Relaxed structures from a DFT study of In on Si's site at the Si core of the basal 30° Shockley partial in SiC (P63mc)

They can include metastable forms and reference structures, such as a clean host or a free molecule. Learned potentials proposed many of the starting structures, and made any amorphous part.

The defect in the dipole's cell (C448InSi447, charge -1), relaxed in r2SCAN:
896
Lattice="19.1785 -20.1684 -0.681 18.2296 20.1684 0.7312 0 0 12.3107" pbc="T T T"
Si 11.867 0.265 0.046
Si 20.806 -2.201 0.13
C 15.391 -0.33 0.086
C 17.271 -17.957 0.193
Si 20.835 -17.333 0.196
C 20.887 -15.443 0.25
C 20.893 -5.352 0.242
Si 19.103 -4.727 0.228
C 24.209 -2.866 0.17
C 19.038 -2.833 0.157
Si 15.487 -2.219 0.192
C 15.553 -15.435 0.285
Si 19.113 -14.809 0.26
C 19.141 -12.914 0.291
C 24.502 -12.928 0.315
Si 15.584 -12.289 0.324
Si 20.925 -12.29 0.292
C 15.592 -10.404 0.324
C 20.931 -10.4 0.303
Si 17.369 -9.772 0.302
Si 22.713 -9.763 0.325
C 17.361 -7.879 0.284
C 22.704 -7.866 0.318
Si 15.582 -7.261 0.298
Si 20.919 -7.242 0.284
C 15.56 -5.375 0.271
Si 13.781 -4.756 0.311
Si 24.438 -4.698 0.274
C 13.737 -2.863 0.275
Si 10.248 -2.318 0.337
In 26.238 -2.138 0.288
C 13.806 -12.903 0.363
C 10.257 -10.389 0.426
C 26.289 -10.406 0.387
Si 12.037 -9.774 0.375
C 12.033 -7.892 0.355
Si 10.253 -7.286 0.416
Si 26.286 -7.193 0.396
C 10.249 -5.413 0.421
C 26.284 -5.276 0.366
Si 28.071 -9.766 0.454
C 28.069 -7.858 0.482
Si 8.479 -4.785 0.495
C 8.486 -2.907 0.535
C 31.684 -5.355 0.601
Si 29.9 -4.705 0.55
C 29.951 -2.807 0.609
Si 8.666 0.248 0.592
C 3.222 -2.845 0.667
Si 4.999 -2.222 0.651
Si 31.757 -2.197 0.692
C 5.074 -0.328 0.749
C 31.882 -0.299 0.837
Si 3.326 0.312 0.778
Si 35.423 0.32 0.839
Si 30.134 0.334 0.909
C 3.426 2.202 0.874
Si 7.05 2.787 0.939
C 8.847 2.114 0.99
C 30.203 2.24 1.025
Si 33.739 2.844 0.962
C 7.09 4.684 0.997
Si 5.303 5.338 0.965
Si 7.112 7.861 1.042
Si 28.483 2.979 1.14
Si 10.697 5.296 1.123
Si 32.016 5.373 1.068
C 10.69 7.21 1.126
C 28.493 4.837 1.164
Si 26.71 5.423 1.236
C 26.708 7.302 1.229
Si 12.473 7.851 1.207
Si 28.488 7.905 1.171
C 12.468 9.748 1.218
Si 24.927 10.4 1.226
C 24.929 12.282 1.222
C 24.98 2.293 1.327
C 12.496 4.683 1.259
C 23.174 4.767 1.319
Si 16.076 5.349 1.327
Si 21.4 5.378 1.34
C 16.052 7.245 1.284
C 21.381 7.27 1.308
Si 17.827 7.876 1.304
Si 23.153 7.898 1.282
C 17.819 9.765 1.293
C 23.149 9.779 1.265
Si 14.251 10.388 1.263
Si 19.597 10.4 1.292
C 14.26 12.287 1.284
C 19.606 12.293 1.3
Si 12.478 12.92 1.252
Si 17.83 12.915 1.309
Si 23.16 12.909 1.269
C 17.858 14.804 1.341
C 23.176 14.792 1.301
Si 16.086 15.437 1.342
Si 21.412 15.431 1.338
Si 25.058 0.394 1.416
C 14.338 2.189 1.422
C 19.701 2.218 1.425
Si 12.523 2.785 1.354
Si 17.916 2.837 1.425
Si 23.214 2.879 1.371
C 17.863 4.727 1.357
C 16.141 17.333 1.404
Si 17.926 17.963 1.419
C 23.333 -0.29 1.519
Si 19.803 0.321 1.532
C 18.006 19.859 1.497
C 18.053 -0.321 1.573
Si 14.45 0.298 1.599
C 19.932 -17.96 1.721
Si 18.167 -17.329 1.74
C 16.386 -2.846 1.732
C 21.685 -2.819 1.715
Si 18.143 -2.21 1.686
Si 23.459 -2.189 1.684
C 12.66 -0.352 1.694
C 18.216 -15.44 1.793
Si 16.446 -14.806 1.823
Si 21.792 -14.815 1.798
C 21.819 -12.917 1.829
Si 18.252 -12.29 1.834
C 18.259 -10.402 1.839
Si 20.039 -9.767 1.838
C 14.694 -7.881 1.846
C 20.029 -7.873 1.824
Si 18.248 -7.252 1.816
C 18.222 -5.364 1.78
C 23.572 -5.349 1.828
Si 16.439 -4.739 1.792
Si 21.776 -4.714 1.779
Si 12.826 -2.234 1.807
C 16.471 -12.913 1.854
Si 12.924 -12.275 1.913
Si 23.607 -12.293 1.852
C 12.928 -10.397 1.905
C 23.61 -10.399 1.87
Si 14.703 -9.771 1.866
Si 25.395 -9.758 1.915
C 25.388 -7.85 1.923
Si 12.913 -7.266 1.882
Si 23.595 -7.234 1.866
C 12.893 -5.379 1.866
Si 11.113 -4.758 1.943
Si 27.223 -4.681 1.948
Si 9.364 -9.774 1.973
C 9.362 -7.898 1.961
Si 7.59 -7.276 2.021
Si 28.977 -7.236 2.039
C 7.598 -5.4 2.045
C 11.065 -2.832 1.95
C 27.35 -2.82 2.033
C 29.002 -5.349 2.063
Si 5.839 -4.75 2.105
Si 7.665 -2.259 2.117
Si 32.587 -4.724 2.164
C 5.877 -2.856 2.164
C 32.642 -2.827 2.233
Si 2.35 -2.209 2.217
Si 29.094 -2.185 2.19
C 7.826 -0.368 2.195
Si 34.436 -2.203 2.269
C 2.422 -0.314 2.295
Si 0.668 0.318 2.317
Si 6.025 0.287 2.278
Si 27.641 0.541 2.332
C 34.525 -0.307 2.367
Si 32.762 0.326 2.403
C 6.125 2.174 2.445
Si 4.344 2.82 2.43
C 29.282 -0.302 2.461
C 32.847 2.218 2.496
C 4.394 4.712 2.488
Si 9.78 2.727 2.62
Si 31.091 2.858 2.565
C 9.79 4.644 2.626
C 31.126 4.75 2.613
Si 8 5.309 2.561
C 8.008 7.22 2.586
C 27.618 2.369 2.698
Si 29.371 5.421 2.693
C 29.378 7.3 2.703
Si 9.793 7.849 2.654
C 9.789 9.752 2.682
Si 11.574 10.387 2.748
Si 25.85 2.928 2.823
C 25.83 4.802 2.797
Si 13.394 5.328 2.8
Si 24.054 5.4 2.841
C 13.375 7.229 2.762
C 18.72 7.256 2.85
C 24.043 7.287 2.819
Si 15.154 7.865 2.811
Si 20.493 7.886 2.845
Si 25.818 7.904 2.775
C 15.146 9.757 2.808
C 20.486 9.772 2.83
C 25.815 9.78 2.757
Si 16.927 10.394 2.83
Si 22.262 10.403 2.809
C 11.58 12.288 2.776
C 16.936 12.29 2.844
C 22.269 12.291 2.811
Si 15.156 12.914 2.833
Si 20.497 12.915 2.839
C 11.605 2.135 2.896
C 22.348 2.234 2.928
Si 15.237 2.824 2.949
C 15.189 4.713 2.867
C 20.524 4.739 2.891
Si 18.744 5.361 2.889
C 15.186 14.806 2.866
C 20.52 14.801 2.871
Si 18.752 15.435 2.889
C 18.8 17.329 2.947
C 26.058 -0.253 2.97
Si 22.442 0.335 3.038
C 17.034 2.207 2.974
Si 20.573 2.848 2.95
C 15.399 -0.334 3.131
C 20.69 -0.307 3.093
Si 17.146 0.311 3.087
C 19.031 -2.833 3.245
Si 20.794 -2.197 3.221
C 17.272 -17.957 3.27
Si 20.836 -17.333 3.272
C 20.888 -15.443 3.327
Si 19.113 -14.81 3.337
C 15.56 -5.376 3.345
C 20.889 -5.356 3.324
Si 19.1 -4.728 3.31
C 13.738 -2.867 3.332
C 24.455 -2.794 3.255
Si 15.487 -2.223 3.258
Si 26.266 -2.134 3.324
Si 11.79 0.254 3.294
C 15.554 -15.435 3.362
C 13.807 -12.904 3.44
C 19.141 -12.915 3.368
C 24.499 -12.926 3.393
Si 15.585 -12.289 3.4
Si 20.925 -12.29 3.369
C 15.592 -10.404 3.399
C 20.931 -10.401 3.38
Si 17.369 -9.772 3.379
Si 22.713 -9.765 3.403
C 12.033 -7.892 3.432
C 17.361 -7.88 3.36
C 22.702 -7.869 3.399
Si 15.582 -7.261 3.375
Si 20.917 -7.245 3.363
Si 13.781 -4.758 3.383
Si 24.483 -4.696 3.353
C 10.257 -10.387 3.504
C 26.288 -10.407 3.464
Si 12.037 -9.774 3.45
Si 28.072 -9.771 3.532
Si 10.253 -7.287 3.485
Si 26.284 -7.22 3.478
C 10.247 -5.416 3.491
C 26.283 -5.325 3.455
C 28.07 -7.864 3.56
Si 8.476 -4.791 3.584
Si 29.908 -4.706 3.637
C 8.473 -2.917 3.646
Si 10.227 -2.317 3.597
C 31.686 -5.358 3.682
C 3.223 -2.844 3.738
C 29.982 -2.812 3.728
Si 5.001 -2.221 3.72
Si 31.769 -2.192 3.791
C 5.084 -0.327 3.792
Si 3.33 0.312 3.835
Si 8.593 0.262 3.841
C 31.869 -0.294 3.938
Si 35.425 0.32 3.917
C 3.428 2.201 3.949
Si 30.104 0.347 4.007
Si 7.036 2.803 4.024
Si 33.739 2.844 4.038
Si 5.299 5.343 4.044
C 8.811 2.138 4.086
C 30.206 2.239 4.109
C 7.082 4.694 4.076
Si 32.018 5.373 4.145
Si 7.111 7.86 4.12
C 10.216 -0.507 4.159
Si 28.473 2.925 4.223
C 28.487 4.804 4.242
Si 10.699 5.297 4.198
C 10.691 7.21 4.202
Si 28.488 7.908 4.249
C 12.501 4.687 4.33
Si 26.714 5.419 4.316
C 26.711 7.3 4.308
Si 12.473 7.851 4.285
C 12.468 9.749 4.297
C 23.15 9.778 4.342
Si 14.251 10.388 4.341
Si 24.927 10.401 4.303
C 24.93 12.283 4.299
Si 12.478 12.919 4.33
Si 23.16 12.909 4.345
C 24.997 2.263 4.384
Si 12.535 2.796 4.425
Si 23.223 2.865 4.441
C 17.861 4.726 4.435
C 23.181 4.756 4.395
Si 16.074 5.348 4.406
Si 21.404 5.373 4.417
C 16.051 7.244 4.362
C 21.383 7.267 4.385
Si 17.827 7.875 4.382
Si 23.154 7.898 4.359
C 17.819 9.765 4.371
Si 19.597 10.399 4.37
C 14.26 12.287 4.363
C 19.606 12.292 4.378
Si 17.83 12.914 4.388
C 17.858 14.804 4.419
C 23.176 14.792 4.373
Si 16.086 15.437 4.42
Si 21.412 15.431 4.413
Si 25.118 0.365 4.482
C 14.354 2.191 4.494
C 19.697 2.218 4.505
Si 17.912 2.835 4.504
C 16.141 17.333 4.481
Si 17.927 17.963 4.497
C 23.362 -0.289 4.578
Si 19.792 0.322 4.612
C 18.007 19.859 4.576
C 12.844 -0.367 4.75
C 18.034 -0.318 4.654
Si 14.533 0.297 4.661
C 19.935 -17.96 4.798
Si 18.168 -17.33 4.817
C 16.373 -2.842 4.812
C 21.729 -2.82 4.769
Si 18.133 -2.208 4.766
Si 23.509 -2.178 4.754
C 18.217 -15.44 4.871
Si 16.446 -14.806 4.901
Si 21.789 -14.812 4.876
C 16.471 -12.912 4.932
C 21.817 -12.916 4.907
Si 18.251 -12.29 4.912
Si 23.606 -12.295 4.93
C 18.258 -10.403 4.917
C 23.609 -10.401 4.949
Si 14.707 -9.777 4.944
Si 20.038 -9.769 4.916
C 14.704 -7.894 4.923
C 20.026 -7.874 4.903
Si 18.244 -7.253 4.894
Si 23.597 -7.232 4.939
C 12.926 -5.419 4.943
C 18.216 -5.365 4.859
C 23.581 -5.338 4.895
Si 16.433 -4.737 4.871
Si 21.783 -4.716 4.851
C 27.203 -2.735 4.94
Si 12.87 -2.261 4.88
Si 12.925 -12.275 4.989
C 12.929 -10.396 4.983
Si 25.393 -9.763 4.995
C 9.365 -7.889 5.039
C 25.386 -7.858 5.005
Si 12.93 -7.286 4.96
Si 11.153 -4.838 5.017
Si 27.189 -4.661 4.995
C 11.164 -3.009 5.019
Si 9.366 -9.77 5.051
Si 7.589 -7.278 5.1
Si 28.966 -7.226 5.117
C 7.59 -5.405 5.125
C 28.979 -5.325 5.138
Si 5.83 -4.756 5.183
Si 32.592 -4.725 5.243
C 5.844 -2.87 5.243
Si 7.602 -2.251 5.199
Si 29.031 -2.155 5.237
C 32.658 -2.83 5.315
Si 2.358 -2.209 5.294
Si 34.445 -2.202 5.349
C 7.614 -0.358 5.296
C 2.441 -0.313 5.371
C 34.534 -0.306 5.444
Si 0.677 0.317 5.394
Si 5.929 0.303 5.369
C 29.167 -0.264 5.52
Si 32.777 0.329 5.474
C 6.101 2.188 5.526
Si 4.333 2.831 5.511
C 32.851 2.221 5.574
Si 31.096 2.861 5.639
C 4.388 4.719 5.566
Si 8.002 5.31 5.637
Si 9.799 2.74 5.688
C 9.796 4.651 5.703
C 31.128 4.752 5.69
C 8.008 7.22 5.664
Si 9.793 7.848 5.733
C 27.591 2.373 5.774
Si 29.372 5.42 5.76
C 13.374 7.227 5.841
C 29.379 7.298 5.775
C 9.789 9.751 5.761
C 25.816 9.782 5.834
Si 11.571 10.391 5.826
C 10.242 -0.516 5.899
Si 25.836 2.927 5.893
C 15.187 4.712 5.948
C 25.822 4.8 5.873
Si 13.392 5.325 5.881
Si 24.051 5.401 5.919
C 18.721 7.256 5.927
C 24.042 7.287 5.896
Si 15.153 7.864 5.89
Si 20.494 7.884 5.922
Si 25.818 7.906 5.851
C 15.145 9.757 5.886
C 20.487 9.771 5.907
Si 16.927 10.393 5.908
Si 22.263 10.403 5.886
C 11.573 12.297 5.854
C 16.936 12.289 5.922
C 22.27 12.293 5.888
Si 15.157 12.914 5.911
Si 20.498 12.915 5.917
C 15.188 14.804 5.944
C 20.522 14.802 5.948
C 25.946 -0.283 6.038
C 11.636 2.154 5.956
C 22.356 2.231 6.001
Si 15.232 2.823 6.03
Si 20.576 2.847 6.026
C 20.526 4.737 5.968
Si 18.745 5.36 5.965
Si 18.755 15.436 5.967
C 18.805 17.331 6.024
Si 22.457 0.333 6.106
Si 27.589 0.551 6.139
C 17.029 2.207 6.055
C 15.388 -0.33 6.241
C 20.702 -0.31 6.161
Si 11.867 0.265 6.201
Si 17.139 0.312 6.184
C 17.273 -17.957 6.348
C 19.045 -2.833 6.312
C 24.429 -2.8 6.34
Si 15.483 -2.219 6.348
Si 20.816 -2.2 6.287
Si 20.835 -17.333 6.351
C 15.554 -15.434 6.44
C 20.887 -15.443 6.405
Si 19.113 -14.81 6.415
C 19.141 -12.914 6.446
Si 20.925 -12.29 6.447
C 17.359 -7.881 6.439
Si 20.917 -7.244 6.439
C 15.558 -5.376 6.426
C 20.892 -5.355 6.397
Si 19.103 -4.729 6.383
Si 24.472 -4.697 6.435
C 13.735 -2.863 6.43
Si 26.211 -2.138 6.368
C 13.806 -12.903 6.518
C 24.502 -12.93 6.47
Si 15.585 -12.289 6.479
C 15.592 -10.404 6.48
C 20.931 -10.401 6.458
C 26.289 -10.408 6.543
Si 12.037 -9.774 6.53
Si 17.368 -9.773 6.457
Si 22.713 -9.764 6.48
C 12.033 -7.892 6.511
C 22.703 -7.865 6.474
Si 15.581 -7.261 6.453
C 26.279 -5.306 6.521
Si 13.779 -4.756 6.466
Si 10.248 -2.318 6.492
C 10.257 -10.388 6.58
Si 28.071 -9.768 6.61
C 28.068 -7.858 6.638
Si 10.253 -7.285 6.572
Si 26.283 -7.213 6.553
C 10.248 -5.413 6.576
Si 8.479 -4.785 6.651
Si 29.899 -4.698 6.707
C 8.485 -2.907 6.691
Si 8.666 0.248 6.747
C 31.68 -5.352 6.757
C 3.223 -2.845 6.822
C 29.952 -2.802 6.771
Si 4.999 -2.222 6.806
Si 31.763 -2.194 6.852
C 5.074 -0.328 6.904
Si 3.326 0.312 6.933
C 31.885 -0.297 6.996
Si 35.425 0.321 6.995
C 3.426 2.202 7.03
Si 30.142 0.34 7.069
C 8.847 2.114 7.145
Si 7.05 2.787 7.094
Si 33.74 2.845 7.117
Si 5.303 5.337 7.121
C 30.203 2.242 7.18
C 7.09 4.683 7.152
Si 32.018 5.374 7.223
Si 7.112 7.859 7.198
Si 28.479 2.97 7.294
C 28.492 4.83 7.314
Si 10.697 5.296 7.279
C 10.69 7.21 7.282
Si 28.489 7.906 7.324
C 12.496 4.683 7.415
Si 26.711 5.425 7.39
C 16.052 7.245 7.439
C 26.71 7.303 7.383
Si 12.472 7.853 7.363
Si 23.154 7.898 7.437
C 12.466 9.752 7.374
C 17.819 9.765 7.448
C 23.15 9.778 7.419
Si 14.25 10.389 7.419
Si 19.598 10.399 7.447
Si 24.927 10.4 7.381
C 14.257 12.289 7.44
C 24.929 12.282 7.377
Si 12.475 12.923 7.408
Si 23.16 12.909 7.424
C 24.995 2.256 7.462
Si 12.522 2.786 7.509
Si 23.22 2.864 7.521
C 17.863 4.727 7.512
C 23.18 4.756 7.473
Si 16.076 5.349 7.482
Si 21.403 5.373 7.495
C 21.383 7.266 7.463
Si 17.828 7.876 7.459
C 19.607 12.292 7.455
Si 17.831 12.914 7.465
C 17.86 14.804 7.496
C 23.176 14.792 7.456
Si 16.089 15.438 7.497
Si 21.412 15.431 7.493
Si 25.071 0.351 7.584
C 14.337 2.189 7.577
C 19.699 2.218 7.578
Si 17.914 2.837 7.579
C 16.148 17.333 7.558
Si 17.931 17.964 7.574
C 18.05 -0.321 7.725
C 23.336 -0.296 7.674
Si 19.8 0.321 7.684
C 18.008 19.859 7.652
C 21.723 -2.822 7.848
Si 18.14 -2.21 7.837
Si 23.501 -2.184 7.848
C 12.659 -0.352 7.849
Si 14.448 0.298 7.755
C 19.933 -17.959 7.877
Si 18.167 -17.329 7.895
C 18.216 -15.44 7.949
C 18.22 -5.366 7.933
Si 16.438 -4.739 7.946
Si 21.78 -4.718 7.93
C 16.384 -2.846 7.884
Si 16.446 -14.806 7.979
Si 21.792 -14.816 7.953
C 16.471 -12.913 8.009
C 21.818 -12.918 7.984
Si 18.251 -12.291 7.99
Si 23.606 -12.295 8.007
C 18.259 -10.403 7.995
C 23.609 -10.401 8.025
Si 14.702 -9.771 8.021
Si 20.038 -9.769 7.993
C 14.693 -7.881 8.002
C 20.027 -7.874 7.979
Si 12.913 -7.266 8.038
Si 18.246 -7.253 7.97
Si 23.596 -7.231 8.017
C 12.892 -5.379 8.022
C 23.577 -5.338 7.974
C 27.203 -2.717 7.953
Si 12.824 -2.234 7.962
Si 12.924 -12.275 8.067
C 12.928 -10.396 8.06
Si 9.365 -9.774 8.128
Si 25.393 -9.762 8.071
C 9.362 -7.897 8.116
C 25.385 -7.856 8.078
Si 11.113 -4.758 8.098
Si 27.187 -4.65 8.065
C 11.064 -2.832 8.106
Si 7.59 -7.276 8.176
Si 28.965 -7.221 8.196
C 7.598 -5.4 8.2
C 28.978 -5.316 8.214
Si 5.839 -4.75 8.26
Si 32.59 -4.723 8.319
C 5.877 -2.856 8.319
Si 7.665 -2.259 8.273
Si 29.056 -2.165 8.311
C 32.657 -2.826 8.382
Si 2.351 -2.209 8.373
Si 34.445 -2.202 8.422
C 7.826 -0.368 8.351
C 2.422 -0.314 8.45
Si 6.025 0.287 8.433
C 34.528 -0.306 8.522
Si 0.669 0.319 8.473
Si 27.63 0.551 8.503
C 29.273 -0.293 8.612
Si 32.766 0.329 8.559
C 6.125 2.174 8.601
Si 4.344 2.82 8.586
C 4.394 4.712 8.644
C 32.848 2.221 8.65
Si 31.093 2.861 8.72
Si 8 5.309 8.716
C 8.008 7.22 8.742
Si 9.78 2.727 8.776
C 9.79 4.644 8.782
C 31.126 4.752 8.767
Si 29.371 5.422 8.844
Si 9.793 7.85 8.81
C 9.788 9.753 8.838
C 27.617 2.376 8.857
C 25.829 4.804 8.944
C 13.375 7.229 8.917
C 29.378 7.3 8.855
Si 25.818 7.905 8.929
C 25.815 9.78 8.912
Si 11.57 10.393 8.904
C 11.572 12.299 8.931
Si 25.847 2.932 8.968
C 15.189 4.713 9.022
C 20.523 4.739 9.046
Si 13.394 5.329 8.955
Si 18.743 5.361 9.043
Si 24.053 5.401 8.996
C 18.72 7.256 9.005
C 24.042 7.287 8.973
Si 15.154 7.865 8.967
Si 20.493 7.886 9
C 15.146 9.758 8.963
C 20.486 9.772 8.984
Si 16.927 10.394 8.985
Si 22.263 10.403 8.963
C 16.936 12.29 8.999
C 22.269 12.291 8.966
Si 15.156 12.914 8.988
Si 20.497 12.915 8.995
C 15.187 14.806 9.02
C 20.521 14.801 9.026
Si 18.753 15.436 9.045
C 26.046 -0.244 9.134
C 11.605 2.135 9.052
C 17.034 2.206 9.129
C 22.347 2.233 9.078
Si 15.237 2.824 9.104
Si 20.572 2.848 9.103
C 18.802 17.329 9.103
C 20.684 -0.31 9.238
Si 17.146 0.31 9.241
Si 22.434 0.333 9.194
C 15.399 -0.334 9.285
C 17.272 -17.957 9.425
Si 20.836 -17.333 9.428
C 19.03 -2.835 9.386
C 24.447 -2.79 9.42
Si 15.487 -2.223 9.412
Si 20.794 -2.2 9.359
Si 26.257 -2.127 9.434
Si 11.79 0.254 9.45
C 15.553 -15.434 9.517
C 20.888 -15.443 9.483
Si 19.113 -14.81 9.493
C 19.14 -12.915 9.524
C 24.5 -12.925 9.548
Si 20.925 -12.291 9.524
C 20.93 -10.401 9.536
Si 17.369 -9.772 9.534
C 17.36 -7.88 9.515
C 22.701 -7.871 9.548
Si 15.582 -7.261 9.531
Si 20.917 -7.246 9.516
C 15.56 -5.376 9.5
C 20.888 -5.358 9.472
Si 13.781 -4.758 9.539
Si 19.1 -4.729 9.46
Si 24.478 -4.693 9.514
C 13.738 -2.867 9.487
C 13.806 -12.903 9.595
Si 15.585 -12.289 9.556
C 15.592 -10.404 9.554
C 26.288 -10.406 9.62
Si 12.037 -9.774 9.606
Si 22.713 -9.766 9.556
C 12.033 -7.892 9.588
Si 10.253 -7.287 9.64
Si 26.282 -7.213 9.626
C 10.247 -5.416 9.647
C 26.276 -5.315 9.587
C 10.257 -10.387 9.659
Si 28.071 -9.767 9.687
C 28.068 -7.859 9.714
Si 8.476 -4.791 9.74
C 31.684 -5.355 9.833
Si 29.905 -4.697 9.788
C 8.473 -2.917 9.801
C 29.99 -2.803 9.839
Si 10.227 -2.317 9.753
C 3.223 -2.844 9.894
Si 5.001 -2.221 9.876
Si 31.774 -2.188 9.926
C 5.084 -0.327 9.948
Si 3.33 0.312 9.991
Si 8.593 0.262 9.997
C 31.869 -0.292 10.088
Si 35.425 0.321 10.073
C 3.428 2.201 10.104
Si 30.102 0.349 10.162
C 8.811 2.138 10.241
Si 7.036 2.803 10.179
Si 33.739 2.845 10.194
C 7.082 4.694 10.232
Si 5.299 5.343 10.199
C 10.216 -0.507 10.315
C 30.207 2.243 10.262
Si 32.017 5.374 10.301
Si 7.111 7.861 10.276
Si 28.477 2.939 10.379
C 28.489 4.815 10.392
Si 10.699 5.297 10.353
C 10.691 7.21 10.357
Si 12.473 7.852 10.44
Si 28.487 7.908 10.403
C 24.982 2.302 10.517
C 12.502 4.687 10.485
C 23.174 4.767 10.549
Si 26.712 5.419 10.47
C 16.051 7.244 10.517
C 21.381 7.27 10.541
C 26.709 7.3 10.462
Si 17.827 7.876 10.537
Si 23.153 7.899 10.514
C 12.467 9.751 10.451
C 17.819 9.765 10.526
C 23.15 9.779 10.497
Si 14.25 10.389 10.496
Si 19.597 10.399 10.525
Si 24.927 10.401 10.458
C 14.258 12.288 10.517
C 19.606 12.293 10.533
C 24.93 12.283 10.454
Si 12.476 12.922 10.485
Si 17.83 12.915 10.543
Si 23.16 12.909 10.5
C 23.176 14.792 10.529
Si 25.085 0.415 10.62
C 14.354 2.191 10.649
Si 12.536 2.796 10.581
Si 23.215 2.88 10.591
C 17.861 4.726 10.59
Si 16.074 5.348 10.56
Si 21.4 5.379 10.572
C 17.859 14.804 10.574
Si 16.087 15.438 10.575
Si 21.412 15.431 10.568
C 16.142 17.333 10.636
C 23.343 -0.286 10.726
C 19.698 2.217 10.659
Si 17.913 2.835 10.659
Si 17.928 17.963 10.652
C 18.007 19.859 10.731
C 18.034 -0.32 10.807
Si 14.534 0.297 10.817
Si 19.792 0.319 10.765
C 21.69 -2.82 10.902
C 27.325 -2.793 10.878
Si 18.136 -2.21 10.916
Si 23.466 -2.185 10.911
C 12.845 -0.367 10.905
C 19.935 -17.961 10.954
Si 18.168 -17.331 10.973
C 18.216 -15.44 11.027
Si 21.789 -14.811 11.032
Si 18.246 -7.252 11.049
C 18.218 -5.364 11.012
C 23.572 -5.356 11.037
Si 16.434 -4.737 11.025
Si 21.779 -4.715 11.001
C 16.375 -2.843 10.965
Si 12.871 -2.261 11.036
Si 16.446 -14.806 11.057
C 16.47 -12.912 11.087
C 21.817 -12.915 11.062
Si 12.924 -12.274 11.145
Si 18.251 -12.29 11.067
Si 23.606 -12.293 11.085
C 12.929 -10.395 11.138
C 18.259 -10.402 11.073
C 23.61 -10.398 11.103
Si 14.707 -9.777 11.099
Si 20.038 -9.768 11.072
C 14.705 -7.893 11.079
C 20.028 -7.873 11.058
Si 12.93 -7.286 11.115
Si 23.595 -7.236 11.088
C 12.926 -5.419 11.099
Si 27.208 -4.651 11.114
Si 9.366 -9.77 11.207
Si 25.395 -9.757 11.15
C 9.365 -7.89 11.195
C 25.388 -7.849 11.158
Si 11.153 -4.838 11.173
C 11.165 -3.009 11.175
Si 7.589 -7.278 11.256
Si 28.971 -7.227 11.272
C 7.59 -5.405 11.28
C 28.99 -5.335 11.29
Si 5.83 -4.756 11.339
Si 32.589 -4.725 11.396
C 5.844 -2.87 11.399
Si 7.602 -2.251 11.354
Si 29.042 -2.162 11.351
C 32.652 -2.83 11.463
Si 2.357 -2.209 11.45
Si 34.441 -2.202 11.502
C 7.614 -0.358 11.451
C 2.44 -0.313 11.526
Si 5.929 0.303 11.524
C 34.532 -0.307 11.598
Si 0.677 0.317 11.55
Si 32.775 0.329 11.628
C 29.159 -0.262 11.665
C 6.101 2.188 11.681
C 32.85 2.221 11.729
Si 4.333 2.832 11.666
C 4.388 4.72 11.722
Si 9.799 2.74 11.843
Si 31.094 2.861 11.796
C 31.127 4.752 11.845
Si 8.002 5.31 11.793
C 8.008 7.22 11.82
C 27.605 2.411 11.929
C 9.796 4.652 11.858
Si 29.371 5.423 11.916
C 29.378 7.301 11.931
Si 9.793 7.849 11.888
C 9.789 9.753 11.915
Si 25.832 2.928 12.047
C 25.82 4.806 12.028
Si 13.392 5.325 12.036
C 13.374 7.227 11.995
Si 15.154 7.864 12.044
Si 25.818 7.906 12.007
C 15.145 9.757 12.041
C 25.816 9.782 11.99
Si 11.572 10.39 11.981
Si 22.263 10.404 12.041
C 11.576 12.293 12.009
C 22.27 12.293 12.043
C 10.243 -0.516 12.055
C 11.636 2.153 12.111
C 15.187 4.712 12.103
C 20.524 4.74 12.123
Si 18.744 5.361 12.121
Si 24.049 5.405 12.074
C 18.72 7.256 12.082
C 24.041 7.291 12.051
Si 20.492 7.887 12.078
C 20.486 9.773 12.062
Si 16.927 10.393 12.063
C 16.936 12.289 12.076
Si 15.157 12.914 12.066
Si 20.498 12.915 12.072
C 15.187 14.805 12.098
C 20.522 14.802 12.104
Si 18.754 15.436 12.123
C 25.904 -0.058 12.158
C 17.031 2.206 12.211
C 22.356 2.239 12.157
Si 15.234 2.822 12.185
Si 20.577 2.848 12.181
C 18.804 17.331 12.181
C 20.698 -0.309 12.316
Si 17.142 0.311 12.34
Si 22.453 0.337 12.26
Si 27.585 0.592 12.279
